Relaxed structures: Pm-3m NiAl(110) on Fm-3m RbCl(110)

8 cells of NiAl(110) on 3 of RbCl(110), with [1-10] along [1-1-2]; the film is strained by −0.7% and −0.7% in the plane and +0.5% along its normal. The learned potential PET-MAD placed the film on the substrate, for up to three pairs of terminations. DFT then relaxed up to 6 Å on each side of the interface, with the rest of the substrate held and the rest of the film rigid, and the same atoms of each slab alone.

The interface (48 Al, 24 Cl, 48 Ni and 24 Rb atoms), relaxed in r2SCAN+rVV10:
144
Lattice="4.634 6.5535 0 -9.268 6.5535 0 0 0 43.2" pbc="T T F"
Rb -2.323 3.276 6.876
Rb 2.311 3.276 6.876
Cl -6.942 6.552 6.87
Cl -2.308 6.552 6.87
Cl 2.326 6.552 6.87
Rb -2.323 9.83 6.876
Cl -4.637 3.28 9.06
Cl -0.003 3.28 9.06
Rb -9.263 6.558 9.092
Rb -4.629 6.558 9.092
Rb 0.005 6.558 9.092
Cl -4.637 9.834 9.06
Rb -2.317 3.277 11.437
Rb 2.317 3.277 11.437
Cl -6.951 6.553 11.437
Cl -2.317 6.553 11.437
Cl 2.317 6.553 11.437
Rb -2.317 9.83 11.437
Rb 0 0 13.754
Cl -4.634 3.277 13.754
Cl 0 3.277 13.754
Rb -4.634 6.553 13.754
Rb 0 6.553 13.754
Cl -4.634 9.83 13.754
Rb -2.317 3.277 16.071
Rb 2.317 3.277 16.071
Cl -6.951 6.553 16.071
Cl -2.317 6.553 16.071
Cl 2.317 6.553 16.071
Rb -2.317 9.83 16.071
Rb 0 0 18.388
Cl -4.634 3.277 18.388
Cl 0 3.277 18.388
Rb -4.634 6.553 18.388
Rb 0 6.553 18.388
Cl -4.634 9.83 18.388
Cl 2.338 6.506 20.638
Cl -2.332 6.588 20.638
Rb -2.313 3.272 20.7
Cl -6.95 6.546 20.692
Rb -6.952 9.804 20.735
Rb -2.323 9.84 20.733
Rb 0.005 6.555 22.8
Cl -4.634 3.281 22.864
Cl -0.001 3.26 22.87
Rb -4.59 6.495 22.877
Rb 4.597 6.574 22.875
Cl -4.637 9.796 23.275
Al -4.64 9.752 25.701
Al -2.325 3.195 26.079
Al -4.662 4.834 26.136
Al 2.312 4.837 26.114
Al -6.957 6.472 26.11
Al -2.325 8.109 26.114
Al 0.015 1.555 26.152
Al -0.008 6.472 26.21
Ni -0.011 4.014 26.285
Ni -2.342 5.657 26.293
Ni -4.647 7.308 26.301
Ni 2.326 7.288 26.293
Ni -6.916 8.923 26.299
Ni -0.003 8.929 26.291
Ni -2.361 10.574 26.3
Ni -4.634 12.192 26.305
Ni -1.165 2.38 28.225
Al 1.161 3.197 28.2
Ni -3.484 4.012 28.223
Al -1.166 4.834 28.209
Ni -5.802 5.655 28.248
Al -3.486 6.477 28.218
Al 3.472 6.468 28.221
Al -5.799 8.108 28.217
Al 1.153 8.109 28.212
Ni -3.509 8.947 28.196
Al -1.174 9.747 28.203
Ni -5.772 10.551 28.196
Al -3.481 11.39 28.217
Ni 1.17 5.646 28.252
Ni -8.11 7.288 28.252
Ni -1.183 7.298 28.254
Al -2.324 3.195 30.248
Ni 0 4.015 30.224
Al 2.323 4.825 30.245
Ni -2.325 5.656 30.237
Ni -4.644 7.29 30.237
Ni 2.312 7.288 30.24
Al -2.337 8.118 30.245
Ni -6.958 8.927 30.229
Ni -0.014 8.928 30.226
Al -4.641 9.748 30.244
Ni -2.323 10.569 30.229
Ni -4.637 12.207 30.238
Al -0.008 1.559 30.252
Al -4.639 4.83 30.252
Al -6.957 6.471 30.264
Al -0.007 6.471 30.254
Ni -1.165 2.375 32.291
Al 1.151 3.195 32.283
Ni -3.482 4.014 32.291
Al -1.166 4.833 32.283
Ni -5.799 5.652 32.291
Ni 1.152 5.652 32.291
Al -3.483 6.471 32.283
Al 3.468 6.471 32.283
Ni -8.116 7.29 32.291
Ni -1.165 7.29 32.291
Al -5.8 8.11 32.283
Al 1.151 8.11 32.283
Ni -3.482 8.929 32.291
Al -1.166 9.748 32.283
Ni -5.799 10.567 32.291
Al -3.483 11.387 32.283
Al -0.007 1.558 34.321
Al -2.324 3.196 34.321
Ni -0.007 4.015 34.268
Al -4.641 4.834 34.321
Al 2.31 4.834 34.321
Ni -2.324 5.653 34.268
Al -6.958 6.473 34.321
Al -0.007 6.473 34.321
Ni -4.641 7.292 34.268
Ni 2.31 7.291 34.268
Al -2.324 8.111 34.321
Ni -6.958 8.93 34.268
Ni -0.007 8.93 34.268
Al -4.641 9.749 34.321
Ni -2.324 10.568 34.268
Ni -4.641 12.207 34.268
Ni -1.162 2.38 36.251
Ni -3.479 4.019 36.251
Ni -5.796 5.657 36.251
Ni 1.155 5.657 36.251
Ni -8.113 7.295 36.251
Ni -1.162 7.295 36.251
Ni -3.479 8.933 36.251
Ni -5.796 10.572 36.251
Al 1.154 3.2 36.397
Al -1.163 4.838 36.397
Al -3.48 6.477 36.397
Al 3.471 6.477 36.397
Al -5.797 8.115 36.397
Al 1.154 8.115 36.397
Al -1.163 9.753 36.397
Al -3.48 11.392 36.397

The strained slab of Pm-3m NiAl(110) alone (48 Al and 48 Ni atoms), relaxed in r2SCAN+rVV10:
96
Lattice="4.634 6.5535 0 -9.268 6.5535 0 0 0 24" pbc="T T F"
Al -0.005 1.553 6.809
Al -2.322 3.191 6.809
Al -4.639 4.829 6.809
Al 2.312 4.829 6.809
Al -6.956 6.468 6.809
Al -0.005 6.468 6.809
Al -2.322 8.106 6.809
Al -4.639 9.744 6.809
Ni -0.005 4.01 7.025
Ni -2.322 5.649 7.025
Ni -4.639 7.287 7.025
Ni 2.312 7.287 7.025
Ni -6.956 8.925 7.025
Ni -0.005 8.925 7.025
Ni -2.321 10.564 7.025
Ni -4.639 12.202 7.025
Al 1.154 3.19 8.936
Al -1.163 4.829 8.936
Al -3.48 6.467 8.936
Al 3.471 6.467 8.936
Al -5.797 8.106 8.936
Al 1.154 8.106 8.936
Al -1.163 9.744 8.936
Al -3.48 11.382 8.936
Ni -1.163 2.371 8.951
Ni -3.48 4.01 8.951
Ni -5.797 5.648 8.951
Ni 1.154 5.648 8.951
Ni -8.114 7.287 8.951
Ni -1.163 7.286 8.951
Ni -3.48 8.925 8.951
Ni -5.797 10.563 8.951
Al -0.005 1.552 10.973
Al -2.322 3.19 10.973
Ni -0.005 4.009 10.956
Al -4.639 4.828 10.973
Al 2.312 4.828 10.973
Ni -2.322 5.648 10.956
Al -6.956 6.467 10.973
Al -0.005 6.467 10.973
Ni -4.639 7.286 10.956
Ni 2.312 7.286 10.956
Al -2.322 8.105 10.973
Ni -6.956 8.924 10.956
Ni -0.005 8.924 10.956
Al -4.639 9.743 10.973
Ni -2.322 10.563 10.956
Ni -4.639 12.201 10.956
Ni -1.163 2.37 13.015
Al 1.153 3.19 13.007
Ni -3.481 4.009 13.015
Al -1.164 4.828 13.007
Ni -5.798 5.647 13.015
Ni 1.153 5.647 13.015
Al -3.481 6.467 13.007
Al 3.47 6.467 13.007
Ni -8.114 7.285 13.015
Ni -1.164 7.285 13.015
Al -5.798 8.105 13.007
Al 1.153 8.105 13.007
Ni -3.481 8.924 13.015
Al -1.164 9.743 13.007
Ni -5.798 10.562 13.015
Al -3.481 11.382 13.007
Al -0.006 1.553 15.044
Al -2.322 3.191 15.044
Ni -0.006 4.01 14.991
Al -4.639 4.829 15.044
Al 2.311 4.829 15.044
Ni -2.323 5.648 14.991
Al -6.956 6.468 15.044
Al -0.006 6.468 15.044
Ni -4.639 7.287 14.991
Ni 2.311 7.287 14.991
Al -2.323 8.106 15.044
Ni -6.957 8.925 14.991
Ni -0.006 8.925 14.991
Al -4.639 9.744 15.044
Ni -2.323 10.563 14.991
Ni -4.64 12.202 14.991
Ni -1.161 2.375 16.974
Ni -3.478 4.014 16.974
Ni -5.795 5.652 16.974
Ni 1.156 5.652 16.974
Ni -8.112 7.29 16.974
Ni -1.161 7.29 16.974
Ni -3.478 8.929 16.974
Ni -5.795 10.567 16.974
Al 1.155 3.195 17.121
Al -1.162 4.833 17.121
Al -3.479 6.472 17.121
Al 3.472 6.472 17.121
Al -5.796 8.11 17.121
Al 1.155 8.11 17.121
Al -1.162 9.748 17.121
Al -3.479 11.387 17.121
